Relaxed structures from a DFT study of interstitial H in amorphous In-Ga-Zn oxide (In:Ga:Zn = 1:3:2)

They can include metastable forms and reference structures, such as a clean host or a free molecule. Learned potentials proposed many of the starting structures, and made any amorphous part.

A periodic cell (Ga36HIn12O96Zn24, charge +1), relaxed in r2SCAN:
169
Lattice="12.8171 0 0 0 12.8171 0 0 0 12.8171" pbc="T T T"
Ga 3.272 10.24 0.133
O 12.502 10.762 0.4
O 2.92 12.037 0.394
O 4.918 9.45 0.521
Ga 12.789 5.155 0.677
O 11.712 6.652 0.661
O 6.322 7.057 0.749
Ga 2.865 5.083 0.755
Ga 9.726 0.602 0.899
O 12.585 3.288 0.933
Zn 4.454 7.579 0.871
O 5.967 12.23 1.024
In 0.266 8.859 1.133
Ga 9.349 9.077 1.159
Ga 4.327 2.726 1.267
O 8.963 7.304 1.643
O 2.342 9.504 1.573
Zn 6.229 10.332 1.577
O 8.298 1.354 1.687
Zn 7.754 3.353 1.669
O 1.405 5.506 1.748
Ga 12.524 12.152 1.679
O 4.246 4.515 1.818
O 11.014 9.105 1.999
O 8.115 10.13 2.008
Zn 2.681 0.113 2.089
Ga 6.645 0.716 2.091
O 10.79 12.663 2.229
O 6.024 2.499 2.316
Ga 7.267 7.023 2.32
Ga 0.09 2.402 2.548
O 0.741 0.672 2.551
O 3.451 1.768 2.581
O 3.85 7.038 2.582
In 10.864 6.952 2.588
O 11.657 5.07 2.904
O 0.431 7.813 2.935
O 8.82 4.319 2.976
O 6.481 5.525 3.115
O 4.976 10.441 3.116
Ga 3.15 10.17 3.182
O 0.067 11.026 3.219
O 11.175 2.268 3.272
Ga 2.223 7.459 3.333
Ga 4.56 5.51 3.466
Ga 10.472 3.916 3.636
Zn 0.637 5.204 3.64
O 2.685 11.86 3.726
O 6.069 0.4 3.82
O 7.247 8.19 3.779
O 0.94 3.304 3.869
Ga 8.219 9.766 3.856
Ga 10.845 0.565 3.971
In 11.517 9.653 4.032
Ga 5.663 2.201 4.289
Ga 7.608 4.716 4.346
In 2.726 2.528 4.438
O 2.322 5.9 4.377
O 10.482 7.764 4.412
O 2.677 8.911 4.399
Ga 5.564 11.546 4.444
O 4.46 3.708 4.538
Ga 0.937 12.172 4.498
O 9.724 10.545 4.611
O 7.212 10.921 4.865
O 9.361 0.728 5.012
O 7.207 3.007 4.985
O 12.122 0.075 5.181
O 4.859 6.295 5.19
Zn 6.449 7.378 5.332
O 1.794 0.965 5.411
O 10.127 4.103 5.439
O 0.023 5.781 5.677
O 7.669 5.848 5.76
O 4.7 1.395 5.908
Zn 11.631 7.365 5.859
O 12.419 9.169 5.888
Zn 1.585 9.251 5.927
O 4.653 11.266 6.01
In 8.732 11.845 6.03
In 8.917 2.404 6.143
Ga 1.816 5.99 6.144
O 1.389 11.201 6.18
In 3.128 12.568 6.429
In 4.699 4.804 6.556
Zn 12.813 1.137 6.744
O 2.598 4.427 6.837
In 11.724 4.498 6.85
O 2.118 7.598 6.965
O 6.342 8.46 6.982
Zn 8.983 5.607 7.063
H 7.35 9.721 7.085
Zn 4.969 9.776 7.053
O 7.693 0.921 7.212
Ga 5.909 1.696 7.261
O 11.412 2.454 7.321
Zn 12.403 10.611 7.279
O 10.732 6.495 7.438
O 7.752 10.552 7.463
O 5.893 3.53 7.594
O 10.365 11.31 7.659
O 9.019 3.598 7.864
O 1.494 1.762 8.011
Ga 1.77 3.553 8.303
O 4.577 6.317 8.253
O 12.657 12.522 8.312
O 0.241 4.576 8.461
Ga 3.182 7.655 8.451
O 3.106 12.279 8.516
In 6.441 7.213 8.622
O 3.804 9.419 8.556
Ga 9.137 10.283 8.637
O 12.391 9.098 8.694
O 7.963 5.834 8.786
Ga 11.127 7.79 8.818
Ga 10.37 2.724 8.855
Zn 7.189 4.01 8.934
O 5.691 1.069 8.954
Ga 1.451 0.212 9.14
O 9.415 8.598 9.212
Ga 10.994 12.34 9.163
In 7.755 0.717 9.446
O 9.99 1.036 9.432
Zn 4.092 0.725 9.807
O 2.842 3.755 9.797
O 2.53 6.753 9.874
Ga 3.327 10.769 9.88
O 8.695 11.582 9.854
Zn 9.521 5.644 9.975
Zn 3.982 5.336 10.065
O 11.305 6.592 10.199
O 7.715 2.688 10.258
O 10.459 3.928 10.278
Zn 12.427 4.776 10.3
O 1.54 11.335 10.333
Zn 0.267 9.818 10.365
O 11.49 11.139 10.476
O 6.399 7.725 10.593
O 2.337 1.076 10.678
O 5.704 4.768 10.731
O 4.588 11.909 10.852
O 0.201 2.832 10.954
Zn 8.363 8.471 10.978
Ga 2.05 2.876 11.221
O 3.462 9.494 11.25
O 7.144 0.225 11.47
Zn 6.223 3.021 11.535
O 8.869 6.633 11.524
Ga 1.726 7.02 11.489
Zn 5.483 9.194 11.463
Zn 9.104 3.11 11.61
Ga 8.082 11.493 11.615
O 0.74 5.428 11.783
O 0.682 8.5 11.852
O 7.326 9.89 11.857
In 6.941 5.94 11.968
Zn 10.757 7.224 11.964
Zn 1.504 12.517 11.972
Ga 5.422 0.033 12.197
O 10.065 9.145 12.24
Ga 10.989 10.81 12.171
Ga 12.129 2.101 12.365
O 5.069 1.846 12.539
O 3.244 6.547 12.508
O 10.303 1.939 12.569
O 7.666 3.996 12.679
O 9.558 11.863 12.697
O 12.743 0.436 12.801
O 2.821 3.361 12.81

A periodic cell (Ga36HIn12O96Zn24, charge +1), relaxed in HSE06:
169
Lattice="12.8171 0 0 0 12.8171 0 0 0 12.8171" pbc="T T T"
Ga 3.296 10.251 0.132
O 12.483 10.776 0.41
O 2.909 12.033 0.383
O 4.928 9.444 0.519
Ga 12.794 5.132 0.664
O 11.648 6.555 0.654
Ga 2.866 5.079 0.764
O 6.331 7.045 0.757
Ga 9.714 0.599 0.895
O 12.565 3.276 0.944
Zn 4.464 7.575 0.888
O 5.969 12.243 1.008
In 0.301 8.91 1.145
Ga 9.365 9.064 1.174
Ga 4.332 2.724 1.256
O 2.365 9.523 1.57
Zn 6.23 10.35 1.57
O 8.285 1.345 1.675
Zn 7.76 3.347 1.666
O 1.396 5.458 1.749
O 8.972 7.306 1.671
Ga 12.507 12.165 1.684
O 4.244 4.505 1.821
O 11.038 9.088 1.991
O 8.12 10.114 2.005
Zn 2.662 0.103 2.077
Ga 6.631 0.725 2.085
O 10.78 12.685 2.235
O 6.021 2.501 2.32
Ga 7.274 7.025 2.327
O 3.448 1.755 2.546
O 0.729 0.673 2.551
Ga 0.08 2.402 2.555
In 10.891 6.942 2.574
O 3.851 7.014 2.591
O 0.463 7.803 2.884
O 8.823 4.297 2.987
O 11.658 5.075 2.961
O 6.494 5.522 3.112
O 4.983 10.457 3.116
Ga 3.164 10.17 3.183
O 0.04 11.032 3.225
O 11.178 2.277 3.294
Ga 2.234 7.452 3.34
Ga 4.581 5.493 3.461
Zn 0.653 5.185 3.646
Ga 10.471 3.92 3.658
O 2.668 11.848 3.708
O 6.056 0.404 3.806
O 7.233 8.196 3.78
Ga 8.202 9.767 3.85
O 0.957 3.286 3.863
Ga 10.852 0.578 3.98
In 11.505 9.649 4.028
Ga 5.668 2.196 4.301
Ga 7.612 4.71 4.343
In 2.73 2.489 4.389
O 2.304 5.919 4.402
O 10.513 7.761 4.386
O 2.678 8.912 4.39
Ga 5.568 11.556 4.447
O 4.441 3.68 4.54
Ga 0.938 12.166 4.502
O 9.714 10.521 4.61
O 7.222 10.947 4.851
O 9.383 0.718 5.046
O 7.208 3.008 4.989
O 12.138 0.096 5.178
O 4.883 6.253 5.188
Zn 6.459 7.365 5.344
O 1.829 0.952 5.4
O 10.126 4.082 5.458
O 0.017 5.775 5.705
O 7.706 5.859 5.73
O 4.726 1.373 5.913
Zn 11.628 7.362 5.853
O 12.418 9.172 5.873
Zn 1.583 9.251 5.917
O 4.646 11.254 5.999
In 8.75 11.826 6.018
In 8.903 2.399 6.144
Ga 1.8 6.002 6.163
O 1.391 11.203 6.178
In 3.134 12.556 6.424
In 4.669 4.791 6.557
Zn 12.801 1.142 6.756
O 2.593 4.46 6.87
In 11.717 4.504 6.863
O 2.119 7.608 6.978
O 6.349 8.452 7
Zn 8.982 5.604 7.06
H 7.366 9.7 7.084
Zn 4.982 9.779 7.067
O 7.693 0.933 7.222
Ga 5.913 1.7 7.266
O 11.421 2.475 7.341
Zn 12.397 10.601 7.278
O 10.728 6.502 7.44
O 7.777 10.532 7.437
O 5.882 3.537 7.581
O 10.369 11.311 7.661
O 9.015 3.589 7.857
O 1.487 1.773 8.003
Ga 1.757 3.559 8.308
O 4.571 6.327 8.252
O 12.654 12.53 8.325
O 0.233 4.578 8.466
Ga 3.181 7.665 8.462
O 3.101 12.29 8.504
In 6.43 7.201 8.628
O 3.804 9.429 8.561
Ga 9.141 10.29 8.634
O 12.385 9.095 8.697
O 7.954 5.834 8.773
Ga 11.119 7.794 8.822
Ga 10.36 2.723 8.857
Zn 7.197 4 8.911
O 5.696 1.091 8.961
Ga 1.452 0.221 9.129
O 9.42 8.613 9.214
Ga 10.993 12.341 9.167
In 7.756 0.729 9.441
O 9.99 1.034 9.425
Zn 4.087 0.727 9.791
O 2.828 3.76 9.798
O 8.687 11.592 9.836
O 2.545 6.782 9.899
Ga 3.325 10.781 9.881
Zn 9.512 5.652 9.971
Zn 3.975 5.336 10.059
O 11.29 6.6 10.199
O 7.721 2.693 10.251
O 10.448 3.931 10.269
Zn 12.418 4.783 10.301
O 1.542 11.337 10.32
Zn 0.263 9.821 10.367
O 11.476 11.137 10.482
O 6.4 7.725 10.584
O 2.321 1.086 10.662
O 5.698 4.788 10.749
O 4.58 11.932 10.849
O 0.197 2.842 10.979
Zn 8.357 8.471 10.973
Ga 2.043 2.882 11.221
O 3.478 9.518 11.251
O 7.149 0.225 11.453
Zn 6.233 3.041 11.529
O 8.85 6.632 11.518
Ga 1.724 7.023 11.507
Zn 5.49 9.198 11.456
Zn 9.108 3.115 11.611
Ga 8.089 11.499 11.597
O 0.739 5.436 11.781
O 7.325 9.905 11.826
O 0.679 8.501 11.877
In 6.938 5.943 11.974
Zn 10.741 7.213 11.972
Zn 1.506 12.524 11.959
Ga 5.436 0.048 12.182
Ga 10.979 10.803 12.174
O 10.06 9.142 12.253
Ga 12.123 2.093 12.374
O 5.083 1.855 12.534
O 3.227 6.555 12.54
O 10.3 1.928 12.566
O 7.672 4.004 12.678
O 9.553 11.863 12.692
O 12.747 0.437 12.804
O 2.83 3.369 12.799

A periodic cell (Ga36HIn12O96Zn24, charge -1), relaxed in r2SCAN:
169
Lattice="12.8171 0 0 0 12.8171 0 0 0 12.8171" pbc="T T T"
O 5.005 9.585 0.309
O 12.557 10.77 0.404
O 2.615 12.058 0.497
Ga 12.774 5.062 0.593
O 11.525 6.379 0.574
Ga 2.896 5.085 0.711
O 6.241 7.131 0.804
Zn 4.363 7.802 0.831
Ga 9.752 0.616 0.942
O 12.601 3.212 0.92
In 0.48 8.961 1.144
Ga 9.398 9.009 1.133
O 6.174 12.302 1.2
Ga 4.388 2.736 1.371
O 2.557 9.511 1.429
Zn 6.259 10.336 1.531
Zn 7.723 3.406 1.669
O 1.384 5.435 1.655
O 8.94 7.275 1.658
Ga 12.536 12.147 1.698
O 8.392 1.411 1.822
O 4.249 4.531 1.82
O 11.091 9.014 1.934
O 8.15 10.055 1.954
Zn 2.678 0.16 2.157
Ga 6.78 0.751 2.337
Ga 7.229 7.038 2.332
O 10.796 12.629 2.272
O 6.069 2.512 2.436
In 10.877 6.871 2.507
O 0.736 0.655 2.561
Ga 0.103 2.379 2.559
O 3.869 7.074 2.553
O 3.465 1.796 2.661
O 11.663 4.996 2.884
O 0.517 7.788 2.856
O 8.821 4.337 2.978
O 6.483 5.507 3.104
Ga 3.193 10.153 3.109
O 5.024 10.434 3.103
O 0.134 10.969 3.189
O 11.19 2.239 3.293
Ga 4.566 5.537 3.447
Ga 2.279 7.467 3.392
Zn 0.664 5.147 3.508
Ga 10.46 3.882 3.628
O 2.734 11.826 3.749
O 7.253 8.165 3.814
Ga 8.267 9.707 3.799
O 0.971 3.262 3.875
O 6.047 0.423 3.989
Ga 10.855 0.549 4.002
In 11.624 9.536 3.989
O 2.344 5.816 4.285
Ga 5.649 2.219 4.42
Ga 7.617 4.736 4.355
O 10.606 7.659 4.362
O 2.661 8.958 4.393
Ga 5.592 11.481 4.501
Ga 0.979 12.096 4.529
In 2.729 2.514 4.579
O 4.463 3.714 4.571
O 9.806 10.419 4.56
O 7.322 10.987 4.679
O 7.203 3.048 5.038
O 9.379 0.702 5.076
O 12.137 0 5.176
O 4.846 6.296 5.173
O 1.821 0.885 5.45
O 10.074 4.052 5.413
Zn 6.401 7.447 5.404
O 12.779 5.604 5.565
O 7.63 5.858 5.772
Zn 11.771 7.314 5.829
O 12.532 9.113 5.859
O 4.623 1.447 6.037
Ga 1.745 5.732 6.022
In 8.835 11.727 5.959
Zn 1.787 9.212 6.131
O 4.82 11.249 6.139
In 8.879 2.404 6.188
O 1.414 11.178 6.204
In 3.189 12.453 6.446
In 4.688 4.809 6.549
O 2.571 4.203 6.726
Zn 12.789 1.045 6.763
In 11.634 4.447 6.828
O 1.941 7.298 6.851
Zn 8.953 5.744 7.065
O 6.324 8.406 7.051
Zn 12.393 10.547 7.248
O 7.597 1.145 7.332
O 11.398 2.397 7.308
Ga 5.78 1.71 7.446
O 10.734 6.507 7.372
Zn 5.81 10.239 7.518
O 7.67 10.898 7.45
O 10.384 11.204 7.622
O 5.789 3.553 7.718
O 9.111 3.672 7.876
O 1.451 1.69 8.028
O 2.919 9.318 8.129
O 4.473 6.267 8.233
Ga 1.735 3.472 8.284
Ga 2.983 7.505 8.323
O 12.602 12.478 8.325
O 0.214 4.523 8.406
Ga 8.974 10.296 8.529
O 3.086 12.189 8.579
In 6.343 7.209 8.658
O 12.349 9.055 8.668
Zn 7.277 4.007 8.845
O 7.933 5.857 8.792
Ga 11.041 7.8 8.762
Ga 10.406 2.709 8.873
O 5.616 0.947 9.105
O 9.339 8.624 9.13
Ga 1.406 0.175 9.162
H 5.429 10.195 9.167
Ga 10.912 12.251 9.167
In 7.763 0.733 9.448
O 10.001 1.031 9.429
Ga 2.969 10.484 9.515
O 2.795 3.713 9.772
O 8.834 11.616 9.84
O 2.46 6.696 9.861
Zn 9.474 5.62 10.006
Zn 4.115 0.341 10.06
Zn 3.916 5.313 10.053
O 11.252 6.59 10.132
O 7.678 2.737 10.249
Zn 12.413 4.769 10.247
O 10.463 3.916 10.305
O 1.411 11.288 10.304
Zn 0.163 9.745 10.357
O 11.481 11.11 10.51
O 6.358 7.766 10.612
O 2.293 0.991 10.713
O 5.612 4.866 10.813
O 0.191 2.791 10.943
Zn 8.34 8.476 10.911
O 3.457 9.602 11.049
Zn 5.526 9.529 11.114
Ga 2.053 2.811 11.215
O 7.341 0.296 11.527
Zn 6.189 3.153 11.518
O 8.834 6.665 11.513
Ga 1.689 6.995 11.478
O 4.638 11.907 11.464
Zn 9.053 3.145 11.628
Ga 8.217 11.516 11.594
O 0.718 5.393 11.719
O 7.391 9.952 11.744
Zn 10.782 7.236 11.91
O 0.599 8.442 11.851
In 6.871 6.061 11.998
Zn 1.33 12.456 11.956
O 10.093 9.13 12.215
Ga 11.027 10.788 12.212
Ga 12.073 2.087 12.336
Ga 5.71 0.198 12.401
O 3.2 6.606 12.523
O 10.247 1.967 12.584
O 5.204 1.958 12.658
O 7.649 4.075 12.691
Ga 3.483 10.561 12.702
O 12.586 0.405 12.798
O 2.857 3.358 12.771
O 9.621 11.86 12.756

A periodic cell (Ga36HIn12O96Zn24, charge -1), relaxed in HSE06:
169
Lattice="12.8171 0 0 0 12.8171 0 0 0 12.8171" pbc="T T T"
O 5.01 9.585 0.306
O 12.539 10.768 0.427
O 2.591 12.03 0.46
Ga 12.766 5.055 0.586
O 11.492 6.34 0.574
Ga 2.889 5.073 0.712
O 6.249 7.124 0.811
Zn 4.364 7.8 0.841
Ga 9.738 0.61 0.945
O 12.572 3.211 0.911
In 0.511 8.982 1.14
Ga 9.408 9.004 1.151
O 6.171 12.318 1.202
Ga 4.411 2.737 1.362
O 2.575 9.509 1.428
Zn 6.255 10.354 1.529
Zn 7.724 3.4 1.67
O 1.374 5.397 1.65
O 8.95 7.277 1.685
Ga 12.514 12.147 1.709
O 8.378 1.402 1.819
O 4.231 4.519 1.836
O 11.099 9.011 1.942
O 8.148 10.04 1.953
Zn 2.646 0.132 2.114
Ga 6.763 0.765 2.342
Ga 7.236 7.04 2.338
O 10.784 12.644 2.284
O 0.719 0.664 2.533
Ga 0.079 2.38 2.54
O 6.065 2.519 2.453
In 10.901 6.879 2.502
O 3.449 1.77 2.582
O 3.877 7.065 2.567
O 0.543 7.78 2.81
O 11.658 5.006 2.902
O 8.818 4.317 2.988
O 6.491 5.504 3.101
Ga 3.203 10.144 3.104
O 5.028 10.437 3.106
O 0.104 10.987 3.212
O 11.18 2.246 3.293
Ga 4.581 5.531 3.44
Ga 2.284 7.462 3.389
Zn 0.666 5.137 3.507
Ga 10.459 3.889 3.634
O 2.714 11.811 3.703
O 0.967 3.249 3.847
O 7.234 8.173 3.812
Ga 8.245 9.709 3.795
O 6.026 0.427 3.984
Ga 10.866 0.566 4.013
In 11.614 9.541 3.991
O 2.326 5.827 4.297
Ga 7.617 4.726 4.352
O 10.646 7.66 4.351
O 2.663 8.953 4.384
Ga 5.661 2.203 4.478
In 2.722 2.467 4.459
Ga 5.596 11.485 4.496
Ga 0.996 12.092 4.539
O 4.433 3.654 4.588
O 9.792 10.389 4.567
O 7.331 11.018 4.658
O 9.408 0.694 5.116
O 7.212 3.049 5.059
O 12.17 0.042 5.171
O 4.87 6.228 5.177
O 1.889 0.874 5.415
O 10.088 4.027 5.419
Zn 6.404 7.42 5.408
O 12.77 5.593 5.586
O 7.684 5.879 5.73
Zn 11.782 7.32 5.834
O 12.536 9.129 5.851
In 8.852 11.707 5.946
Ga 1.73 5.74 6.029
O 4.683 1.408 6.081
Zn 1.799 9.222 6.124
O 4.809 11.234 6.116
In 8.889 2.404 6.201
O 1.435 11.194 6.207
In 3.215 12.467 6.451
In 4.64 4.773 6.561
Zn 12.761 1.047 6.785
O 2.556 4.246 6.77
In 11.619 4.451 6.837
O 1.931 7.303 6.856
Zn 8.954 5.776 7.065
O 6.31 8.377 7.056
O 11.391 2.41 7.325
Zn 12.392 10.539 7.256
O 7.621 1.179 7.379
O 10.738 6.524 7.378
O 7.69 10.873 7.418
Ga 5.803 1.716 7.489
Zn 5.821 10.224 7.486
O 10.39 11.215 7.63
O 5.789 3.563 7.718
O 9.132 3.687 7.873
O 1.444 1.688 8.007
O 2.919 9.309 8.132
O 4.458 6.263 8.233
Ga 1.712 3.47 8.283
Ga 2.969 7.5 8.327
O 12.602 12.481 8.339
O 0.186 4.506 8.414
Ga 8.981 10.311 8.526
O 3.1 12.199 8.572
In 6.317 7.19 8.66
O 12.344 9.054 8.674
Zn 7.304 4 8.815
O 7.922 5.865 8.779
Ga 11.035 7.809 8.77
Ga 10.405 2.715 8.886
Ga 1.417 0.175 9.145
O 5.638 0.972 9.149
O 9.344 8.644 9.128
H 5.398 10.226 9.142
Ga 10.916 12.254 9.179
O 10.017 1.038 9.447
In 7.783 0.759 9.476
Ga 2.988 10.489 9.497
O 2.772 3.709 9.766
O 8.831 11.632 9.828
O 2.466 6.711 9.877
Zn 3.903 5.302 10.045
Zn 9.464 5.63 9.999
Zn 4.118 0.34 10.064
O 11.231 6.603 10.139
O 7.694 2.758 10.25
O 10.455 3.925 10.309
Zn 12.4 4.776 10.251
O 1.422 11.284 10.277
Zn 0.17 9.75 10.356
O 11.477 11.11 10.523
O 6.359 7.763 10.597
O 2.278 0.994 10.696
O 5.591 4.888 10.845
Zn 8.334 8.472 10.895
O 0.185 2.792 10.958
O 3.481 9.625 11.034
Zn 5.534 9.518 11.111
Ga 2.043 2.809 11.211
O 7.36 0.298 11.535
Zn 6.201 3.176 11.51
O 8.81 6.663 11.51
Ga 1.688 6.996 11.49
O 4.647 11.933 11.478
Zn 9.06 3.16 11.646
Ga 8.228 11.516 11.583
O 0.702 5.407 11.719
O 7.396 9.961 11.71
Zn 10.749 7.221 11.927
O 0.619 8.454 11.863
Zn 1.311 12.452 11.932
In 6.862 6.068 12.003
O 10.089 9.127 12.233
Ga 11.022 10.78 12.222
Ga 12.06 2.074 12.335
Ga 5.731 0.213 12.402
O 3.182 6.606 12.549
O 10.239 1.956 12.589
O 5.229 1.971 12.657
O 2.868 3.367 12.747
O 7.651 4.089 12.697
Ga 3.506 10.57 12.68
O 12.569 0.393 12.788
O 9.618 11.853 12.76

A periodic cell (Ga36HIn12O96Zn24, charge +1), relaxed in r2SCAN:
169
Lattice="12.8171 0 0 0 12.8171 0 0 0 12.8171" pbc="T T T"
O 12.741 0.447 0.009
Ga 3.284 10.252 0.132
O 12.524 10.766 0.416
O 2.926 12.052 0.373
O 4.927 9.446 0.515
Ga 0.011 5.146 0.651
O 11.733 6.629 0.659
Ga 2.899 5.099 0.759
O 6.353 7.053 0.789
Ga 9.748 0.588 0.911
Zn 4.485 7.583 0.897
O 6.035 12.201 0.947
O 12.56 3.287 0.952
In 0.299 8.865 1.128
Ga 4.312 2.709 1.238
Ga 9.368 9.052 1.199
Zn 7.758 3.333 1.641
O 2.358 9.52 1.569
Zn 6.24 10.309 1.579
O 8.305 1.338 1.665
O 9.014 7.274 1.684
Ga 12.536 12.155 1.693
O 4.296 4.5 1.778
O 1.423 5.457 1.756
O 11.042 9.118 2.006
O 8.112 10.089 2.039
Zn 2.689 0.11 2.086
Ga 6.664 0.675 2.061
O 10.799 12.655 2.248
O 6.03 2.46 2.277
Ga 7.312 6.984 2.35
O 0.758 0.671 2.567
O 3.483 1.757 2.591
Ga 0.09 2.397 2.567
O 3.835 6.988 2.573
In 10.949 6.97 2.612
O 11.672 5.067 2.942
O 0.441 7.783 2.905
O 8.796 4.232 3.003
O 6.506 5.477 3.113
O 4.985 10.45 3.11
Ga 3.158 10.171 3.183
O 0.086 11.024 3.225
O 11.178 2.252 3.308
Ga 2.228 7.44 3.348
Ga 4.593 5.484 3.458
Ga 10.474 3.911 3.628
Zn 0.656 5.186 3.664
O 2.708 11.865 3.737
O 6.12 0.358 3.791
O 7.27 8.137 3.81
O 0.955 3.288 3.886
Ga 8.222 9.717 3.898
Ga 10.82 0.539 3.994
In 11.505 9.693 4.049
Ga 5.647 2.18 4.207
Ga 7.59 4.656 4.375
O 2.301 5.913 4.422
O 10.493 7.796 4.417
O 2.658 8.912 4.378
In 2.741 2.51 4.463
O 4.464 3.723 4.509
Ga 5.574 11.529 4.46
Ga 0.944 12.177 4.502
O 9.703 10.567 4.622
O 7.187 10.825 4.94
O 9.341 0.693 5.048
O 7.158 2.954 5.056
O 12.116 0.055 5.183
O 4.867 6.297 5.172
O 1.804 0.953 5.434
O 10.118 4.144 5.423
Zn 6.46 7.374 5.392
O 0.021 5.83 5.723
O 4.697 1.418 5.814
O 7.608 5.759 5.806
Zn 11.622 7.406 5.887
O 12.433 9.192 5.89
Zn 1.618 9.26 5.945
In 9.005 2.419 6.134
O 4.757 11.311 6.081
In 8.659 11.818 6.087
Ga 1.816 6.034 6.195
O 1.401 11.195 6.165
In 3.131 12.488 6.391
In 4.692 4.838 6.563
Zn 12.759 1.111 6.747
In 11.698 4.537 6.845
O 2.582 4.443 6.866
O 2.166 7.646 7
O 6.563 8.396 7.023
Ga 5.967 1.796 7.074
Zn 8.957 5.648 7.082
O 7.692 1.055 7.236
Zn 5.707 10.083 7.209
O 11.365 2.468 7.253
Zn 12.333 10.588 7.288
O 10.685 6.534 7.441
O 10.219 11.206 7.637
O 5.764 3.503 7.705
O 7.407 11.055 7.744
O 9.03 3.613 7.863
O 1.369 1.754 8.045
O 4.624 6.329 8.238
Ga 1.724 3.541 8.303
O 12.551 12.443 8.284
Ga 3.331 7.77 8.421
O 0.191 4.563 8.474
O 3.069 12.334 8.491
H 5.495 12.718 8.487
O 4.051 9.499 8.553
Ga 8.835 10.29 8.583
O 5.552 0.841 8.726
In 6.491 7.23 8.657
O 12.297 9.109 8.716
Ga 10.395 2.73 8.838
O 7.96 5.797 8.831
Ga 11.003 7.837 8.832
Zn 7.215 3.988 8.896
Ga 1.357 0.153 9.109
O 9.256 8.62 9.173
Ga 10.87 12.2 9.194
In 7.861 0.661 9.376
O 10.014 1.03 9.368
Zn 3.923 0.818 9.836
O 2.825 3.739 9.786
O 2.617 6.85 9.847
Ga 3.367 10.777 9.821
O 8.938 11.578 9.94
Zn 3.975 5.352 10.01
Zn 9.494 5.624 10.019
O 7.625 2.61 10.204
O 11.243 6.62 10.201
O 10.424 3.904 10.287
Zn 12.394 4.822 10.308
O 1.561 11.323 10.291
Zn 0.271 9.803 10.36
O 6.374 7.674 10.644
O 11.595 11.178 10.555
O 2.212 1.103 10.682
O 5.656 4.758 10.761
O 4.569 12.008 10.758
O 0.147 2.894 10.983
Zn 8.343 8.456 11.004
Ga 1.992 2.918 11.23
O 3.485 9.549 11.24
O 7.134 0.176 11.337
Zn 5.46 9.173 11.439
Zn 6.187 3.032 11.526
Ga 1.778 7.047 11.457
Zn 9.061 3.051 11.563
O 8.845 6.625 11.563
Ga 8.12 11.49 11.626
O 0.773 5.454 11.752
O 0.721 8.512 11.849
O 7.292 9.915 11.765
In 6.905 5.929 11.983
Zn 10.725 7.2 12.001
Zn 1.47 12.486 11.959
Ga 5.439 0.018 12.145
Ga 10.998 10.786 12.197
O 10.048 9.135 12.261
Ga 12.107 2.102 12.377
O 5.051 1.818 12.499
O 10.281 1.908 12.543
O 3.261 6.57 12.521
O 7.657 3.959 12.645
O 2.812 3.367 12.807
O 9.557 11.83 12.751
